Relaxed structures: Ag2MoBr6

In Ag2MoBr6, every Mo atom was replaced by Ti or W. Each began in the structure of Ag2MoBr6, and the atoms and the lattice relaxed within its symmetry.

Ag2TiBr6 (R-3), relaxed in rev-vdW-DF2 (VASP):
{"group": "R-3", "cell": {"a": 6.841, "c": 17.844}, "sites": [["Ag", "6c", 0, 0, 0.3061], ["Br", "18f", 0.0199, 0.6364, 0.7505], ["Ti", "3a", 0, 0, 0]]}

Ag2WBr6 (R-3), relaxed in rev-vdW-DF2 (VASP):
{"group": "R-3", "cell": {"a": 6.963, "c": 17.341}, "sites": [["Ag", "6c", 0, 0, 0.3115], ["Br", "18f", 0.0239, 0.3818, 0.7503], ["W", "3a", 0, 0, 0]]}
